Relaxed structures from a DFT study of the fcc Ir(111) / about 15 Å of melt-quenched TiN / fcc Ir(111) junction

They can include metastable forms and reference structures, such as a clean host or a free molecule. Learned potentials proposed many of the starting structures, and made any amorphous part.

One of the parted halves (Ir72N52Ti52), relaxed in r2SCAN with the first 24 atoms held:
176
Lattice="9.4182 0 0 -4.7091 8.1564 0 0 0 49" pbc="T T F"
Ir 3.139 0 6.5
Ir 7.849 0 6.5
Ir 0.785 1.359 6.5
Ir 5.494 1.359 6.5
Ir -1.57 2.719 6.5
Ir 3.139 2.719 6.5
Ir 0.785 4.078 6.5
Ir 5.494 4.078 6.5
Ir -1.57 5.438 6.5
Ir 3.139 5.438 6.5
Ir -3.924 6.797 6.5
Ir 0.785 6.797 6.5
Ir 1.57 0 8.72
Ir 6.279 0 8.72
Ir -0.785 1.359 8.72
Ir 3.924 1.359 8.72
Ir 1.57 2.719 8.72
Ir 6.279 2.719 8.72
Ir -0.785 4.078 8.72
Ir 3.924 4.078 8.72
Ir -3.139 5.438 8.72
Ir 1.57 5.438 8.72
Ir -0.785 6.797 8.72
Ir 3.924 6.797 8.72
Ir 2.364 1.351 10.924
Ir 7.06 1.365 10.913
Ir 0.003 2.728 10.903
Ir 4.712 2.718 10.919
Ir -2.356 4.087 10.915
Ir 2.351 4.075 10.908
Ir -0.009 5.443 10.921
Ir 4.705 5.429 10.933
Ir -2.352 6.799 10.919
Ir 2.352 6.796 10.917
Ir -4.693 8.149 10.907
Ir -0.002 8.144 10.924
Ir 7.863 0.009 13.078
Ir 0.778 1.37 13.102
Ir 5.482 1.354 13.135
Ir 3.161 2.71 13.129
Ir 7.835 2.737 13.101
Ir 0.783 4.071 13.109
Ir 3.134 5.426 13.132
Ir 5.502 6.78 13.143
Ir 3.155 0.01 13.197
Ir 5.506 4.086 13.176
Ir -1.578 5.477 13.186
Ir 0.799 6.812 13.151
Ir 1.494 0.006 15.313
Ir 1.579 2.707 15.293
Ir 6.276 2.693 15.343
Ir -0.782 4.055 15.309
Ir 1.544 5.416 15.315
Ir 3.937 6.822 15.34
Ir 1.63 8.153 15.341
Ir -0.776 1.402 15.38
Ir 3.918 4.024 15.422
Ir -3.124 5.454 15.523
Ir -0.722 6.767 15.524
Ir 3.84 1.357 15.676
Ti 3.17 5.415 17.408
Ti 8.863 0.169 17.459
Ti 5.312 0.394 17.476
Ti 0.091 3.162 17.525
Ti 5.925 3.564 17.642
N -3.113 5.798 17.583
Ti -2.263 7.728 17.576
N -0.406 6.859 17.778
Ti 2.826 2.736 17.907
N 1.572 4.363 18.023
N 0.921 1.407 18.204
N -1.547 3.507 18.551
N 5.733 1.849 18.713
N 4.231 4.257 18.675
N 3.326 6.89 18.725
Ti -1.518 5.418 18.826
Ti 1.157 5.953 19.302
Ti 5.252 6.063 19.279
N -2.434 7.534 19.5
N 2.941 2.162 19.83
Ti 1.178 1.009 20.077
Ti 7.054 2.561 20.109
Ti 4.475 1.02 20.257
N 1.2 7.697 20.329
N 6.316 4.859 20.399
N 8.374 1.195 20.453
Ti 3.756 3.773 20.528
N -0.482 5.72 20.489
Ti 3.189 7.539 20.621
N 2.159 4.96 20.824
N 5.124 7.153 21.053
Ti -2.315 6.579 21.218
N 5.268 2.394 21.338
Ti 0.266 4.107 21.422
N 1.062 2.345 21.74
N 3.708 0.003 21.918
Ti 0.484 6.919 21.925
N -1.493 3.355 21.956
Ti 6.059 4.083 22.262
Ti -0.758 1.615 22.569
N 4.212 4.505 22.671
N 2.783 7.05 22.667
Ti 2.468 5.199 22.8
N 0.447 5.138 23.023
Ti 4.833 6.821 22.991
Ti 5.046 1.247 23.053
N -2.663 5.961 23.222
N 0.934 0.435 23.49
N 6.934 1.232 23.574
Ti 1.662 2.363 23.58
Ti -1.922 7.835 23.698
Ti -1.256 4.395 23.8
N 3.449 1.692 24.132
N 0.21 7.661 24.287
N -0.245 2.545 24.37
Ti 4.265 3.497 24.433
N 6.286 3.754 24.393
N 2.211 4.143 24.753
Ti 2.451 7.722 24.785
Ti 0.667 5.914 24.878
Ti 7.311 2.223 25.09
N 4.257 6.744 25.1
Ti 6.049 5.704 25.32
Ti 0.451 0.389 25.417
N -2.501 7.504 25.819
Ti 3.945 0.444 25.919
N -0.668 4.886 25.915
Ti 0.628 3.447 25.996
Ti 3.143 5.249 26.138
N 6.137 1.201 26.284
N 4.96 4.44 26.55
N 1.774 6.647 26.636
N 0.26 1.735 26.931
N 3.442 2.034 26.951
Ti 5.177 2.633 27.199
N 1.675 4.286 27.565
Ti 0.027 5.61 27.825
Ti -2.491 7.154 27.821
Ti 1.337 8.141 27.789
N -0.505 7.663 27.983
Ti 2.023 2.404 28.079
N 4.821 6.771 28.186
Ti -0.215 0.519 28.426
Ti 5.492 4.976 28.454
N -1.906 5.269 28.577
Ti 2.688 5.936 28.671
N 1.699 0.602 28.829
N 5.839 2.821 28.972
N 2.428 7.879 29.431
Ti -1.877 3.509 29.745
Ti 3.504 0.616 29.847
N -0.522 2.042 29.766
N 0.76 5.507 29.751
N 3.795 4.962 29.871
N 2.765 2.498 29.975
Ti 4.671 3.299 30.644
Ti -1.459 5.964 30.662
Ti 1.149 1.344 30.798
Ti 1.973 4.21 30.812
N 6.3 4.822 30.776
Ti 5.033 6.408 30.914
Ti 1.167 7.057 30.876
N -2.64 7.622 30.88
Ti 7.781 0.945 30.95
Ir 4.283 1.023 32.326
Ir 6.605 2.428 32.542
Ir -0.459 3.811 32.508
Ir -2.809 5.079 32.734
Ir -2.78 7.856 32.827
Ir 1.894 2.442 32.893
Ir 4.202 3.734 32.866
Ir 1.877 5.187 32.904
Ir -0.445 6.455 32.869
Ir -0.4 1.067 32.959
Ir 4.18 6.498 33.049
Ir 1.886 7.898 32.958

One of the parted halves (Ir48), relaxed in r2SCAN with the first 24 atoms held:
48
Lattice="9.4182 0 0 -4.7091 8.1564 0 0 0 49" pbc="T T F"
Ir -0.427 0.907 39.622
Ir 4.283 0.907 39.622
Ir 1.928 2.266 39.622
Ir 6.637 2.266 39.622
Ir -0.427 3.626 39.622
Ir 4.283 3.626 39.622
Ir -2.781 4.985 39.622
Ir 1.928 4.985 39.622
Ir -0.427 6.345 39.622
Ir 4.283 6.345 39.622
Ir -2.781 7.704 39.622
Ir 1.928 7.704 39.622
Ir 2.713 0.907 41.842
Ir 7.422 0.907 41.842
Ir 0.358 2.266 41.842
Ir 5.067 2.266 41.842
Ir -1.996 3.626 41.842
Ir 2.713 3.626 41.842
Ir 0.358 4.985 41.842
Ir 5.067 4.985 41.842
Ir -1.996 6.345 41.842
Ir 2.713 6.345 41.842
Ir -4.351 7.704 41.842
Ir 0.358 7.704 41.842
Ir 2.713 0.907 35.257
Ir 7.422 0.906 35.258
Ir 0.358 2.266 35.257
Ir 5.068 2.266 35.257
Ir -1.997 3.626 35.257
Ir 2.712 3.625 35.258
Ir 0.359 4.984 35.257
Ir 5.068 4.985 35.257
Ir -1.996 6.344 35.257
Ir 2.713 6.344 35.258
Ir -4.351 7.703 35.257
Ir 0.357 7.704 35.257
Ir 1.141 0.907 37.437
Ir 5.85 0.907 37.437
Ir -1.214 2.266 37.437
Ir 3.495 2.266 37.438
Ir 1.14 3.626 37.438
Ir 5.849 3.625 37.438
Ir -1.214 4.985 37.437
Ir 3.495 4.985 37.437
Ir -3.569 6.345 37.437
Ir 1.14 6.344 37.437
Ir -1.214 7.704 37.438
Ir 3.495 7.704 37.438

One of the parted halves (Ir48), relaxed in r2SCAN with the first 24 atoms held:
48
Lattice="9.4182 0 0 -4.7091 8.1564 0 0 0 49" pbc="T T F"
Ir 3.139 0 6.5
Ir 7.849 0 6.5
Ir 0.785 1.359 6.5
Ir 5.494 1.359 6.5
Ir -1.57 2.719 6.5
Ir 3.139 2.719 6.5
Ir 0.785 4.078 6.5
Ir 5.494 4.078 6.5
Ir -1.57 5.438 6.5
Ir 3.139 5.438 6.5
Ir -3.924 6.797 6.5
Ir 0.785 6.797 6.5
Ir 1.57 0 8.72
Ir 6.279 0 8.72
Ir -0.785 1.359 8.72
Ir 3.924 1.359 8.72
Ir 1.57 2.719 8.72
Ir 6.279 2.719 8.72
Ir -0.785 4.078 8.72
Ir 3.924 4.078 8.72
Ir -3.139 5.438 8.72
Ir 1.57 5.438 8.72
Ir -0.785 6.797 8.72
Ir 3.924 6.797 8.72
Ir 4.712 0 10.904
Ir 2.357 1.359 10.903
Ir 7.067 1.359 10.904
Ir 0.003 2.718 10.903
Ir 4.712 2.718 10.903
Ir -2.352 4.078 10.903
Ir 2.357 4.078 10.904
Ir 0.003 5.437 10.904
Ir 4.712 5.437 10.904
Ir -2.352 6.797 10.904
Ir 2.357 6.797 10.903
Ir -4.707 8.156 10.903
Ir 0.784 1.359 13.083
Ir 5.493 1.359 13.083
Ir -1.569 2.718 13.083
Ir 3.139 2.718 13.083
Ir 0.784 4.078 13.084
Ir 5.494 4.077 13.083
Ir -1.571 5.437 13.083
Ir 3.138 5.436 13.084
Ir 0.784 6.798 13.084
Ir 5.493 6.797 13.083
Ir -1.57 8.155 13.084
Ir 3.139 8.155 13.083

One of the parted halves (Ir72N52Ti52), relaxed in r2SCAN with the first 24 atoms held:
176
Lattice="9.4182 0 0 -4.7091 8.1564 0 0 0 49" pbc="T T F"
Ir 0.365 0.709 39.541
Ir 5.074 0.709 39.541
Ir 2.719 2.068 39.541
Ir 7.428 2.068 39.541
Ir 0.365 3.427 39.541
Ir 5.074 3.427 39.541
Ir -1.99 4.787 39.541
Ir 2.719 4.787 39.541
Ir 0.365 6.146 39.541
Ir 5.074 6.146 39.541
Ir -1.99 7.506 39.541
Ir 2.719 7.506 39.541
Ir 1.934 0.709 41.761
Ir 6.643 0.709 41.761
Ir -0.42 2.068 41.761
Ir 4.289 2.068 41.761
Ir 1.934 3.427 41.761
Ir 6.643 3.427 41.761
Ir -0.42 4.787 41.761
Ir 4.289 4.787 41.761
Ir -2.775 6.146 41.761
Ir 1.934 6.146 41.761
Ir -0.42 7.506 41.761
Ir 4.289 7.506 41.761
Ir -0.909 6.86 15.13
Ir 3.768 4.081 15.219
Ir 8.449 1.441 15.285
Ir 1.363 0.139 15.377
Ir 6.119 0.046 15.501
Ir 1.406 2.827 15.51
Ir 6.111 2.808 15.535
Ir 6.122 5.595 15.508
Ir 3.689 1.448 15.587
Ir -0.919 4.147 15.556
Ir 3.778 6.875 15.633
Ir 1.378 5.526 15.708
Ti -1.746 7.322 17.201
Ti 5.347 1.233 17.379
Ti 6.81 4.299 17.375
Ti 8.848 0.445 17.478
Ti 3.596 4.534 17.455
Ti 1.932 1.764 17.692
Ti 0.374 4.103 17.688
N 3.688 6.535 17.655
Ti 1.725 6.913 17.85
N 0.117 2.218 18.24
N -3.364 8.041 18.317
N -0.266 7.902 18.497
N 7.014 0.649 18.577
N 2.374 3.606 18.633
N 5.235 4.297 18.718
Ti 5.269 6.332 18.889
N -1.144 4.281 19.167
Ti 7.936 2.165 19.434
N 1.281 6.006 19.611
Ti -0.725 6.317 19.704
Ti 3.978 3.192 20.031
Ti 5.671 0.466 20.239
N 2.552 1.676 20.29
Ti 1.08 3.076 20.251
Ti 6.652 4.332 20.284
Ti 1.146 0.225 20.357
N 5.968 2.401 20.504
N -2.718 6.328 20.514
N 4.281 7.08 20.464
N -0.241 1.61 20.727
Ti 2.643 6.247 21.006
N 3.775 4.603 21.279
N -0.456 7.588 21.332
N 2.126 8.07 21.741
Ti 3.176 0.926 21.993
Ti 5.22 6.051 22.032
N 0.973 3.476 22.143
Ti 8.592 0.648 22.271
N 6.784 4.515 22.33
N -3.402 8.119 22.389
Ti -1.783 6.459 22.545
Ti 6.001 2.822 22.731
N 4.04 2.382 22.76
Ti 2.69 3.899 22.79
Ti -0.735 3.864 22.946
Ti 0.731 7.222 22.962
N 2.067 5.783 23.07
N 7.778 2.16 23.288
N -1.206 8.106 23.834
N -0.611 5.517 24.083
Ti 3.33 6.92 24.194
N 5.385 6.034 24.323
Ti -3.261 8.064 24.379
N 1.475 7.945 24.564
Ti 3.786 1.731 24.753
N 5.711 2.911 24.759
N 2.829 3.672 24.756
N 8.936 0.366 24.869
Ti 7 1.373 25.078
Ti 1.41 5.137 25.059
Ti 4.512 4.401 25.38
Ti -2.349 5.103 25.439
N 1.946 1.474 25.541
Ti -0.581 7.156 25.523
N 3.146 6.026 25.886
N 0.459 3.698 25.998
Ti 0.101 1.797 26.169
N -2.445 6.902 26.336
Ti 4.856 6.918 26.399
N 4.272 0.762 26.528
Ti 2.312 3.189 26.748
N 0.663 6.418 26.83
N 7.39 1.16 27.11
N 4.277 3.49 27.071
N -1.916 4.318 27.157
Ti 2.493 0.428 27.331
Ti 0.049 4.786 27.613
Ti 5.673 0.27 27.752
Ti 2.446 6.348 27.782
N 1.131 1.841 28.025
Ti 6.723 2.829 28.293
N 4.413 6.701 28.266
N 1.963 4.533 28.391
Ti -2.468 5.841 28.381
Ti 4.219 4.624 28.496
Ti -0.391 0.728 28.71
N -2.015 7.663 29.112
N 5.429 1.515 29.262
N -0.723 5.45 29.379
N 7.99 2.328 29.539
N 6.061 4.47 29.458
N 1.582 7.206 29.545
Ti 1.797 2.878 29.634
N 3.475 4.058 30.26
Ti -0.338 7.175 30.283
N -0.165 0.391 30.621
Ti -1.229 3.975 30.603
Ti 1.819 5.404 30.591
Ti 7.046 0.729 30.652
Ti 4.426 2.241 30.726
Ti -3.009 8.15 30.768
N 2.639 1.66 30.854
N 0.679 3.712 30.866
Ti 5.026 4.909 31.111
Ir 5.113 0.67 32.676
Ir 0.387 6.154 32.687
Ir 0.204 0.708 32.778
Ir -1.888 7.404 32.839
Ir 2.701 2.031 32.902
Ir 7.419 2.108 32.876
Ir 0.401 3.43 32.856
Ir -2.067 4.766 32.877
Ir 2.7 7.449 32.903
Ir 5.107 3.362 32.968
Ir 2.741 4.826 32.971
Ir 5.146 6.286 33.003
Ir 1.936 0.692 35.081
Ir 6.639 0.705 35.106
Ir 4.271 2.044 35.141
Ir -0.406 2.079 35.061
Ir 1.944 3.418 35.089
Ir -0.412 4.797 35.095
Ir 1.923 6.135 35.139
Ir -0.399 7.516 35.128
Ir 6.653 3.429 35.15
Ir 4.31 4.795 35.168
Ir -2.748 6.162 35.161
Ir 4.262 7.539 35.153
Ir 3.497 0.698 37.348
Ir 1.147 2.066 37.327
Ir 5.86 2.061 37.333
Ir -1.194 3.426 37.348
Ir 3.505 3.425 37.345
Ir 1.148 4.782 37.343
Ir -1.192 6.14 37.345
Ir 3.507 6.154 37.348
Ir 1.161 7.504 37.342
Ir 8.212 0.718 37.353
Ir 5.868 4.783 37.356
Ir -3.559 7.513 37.352
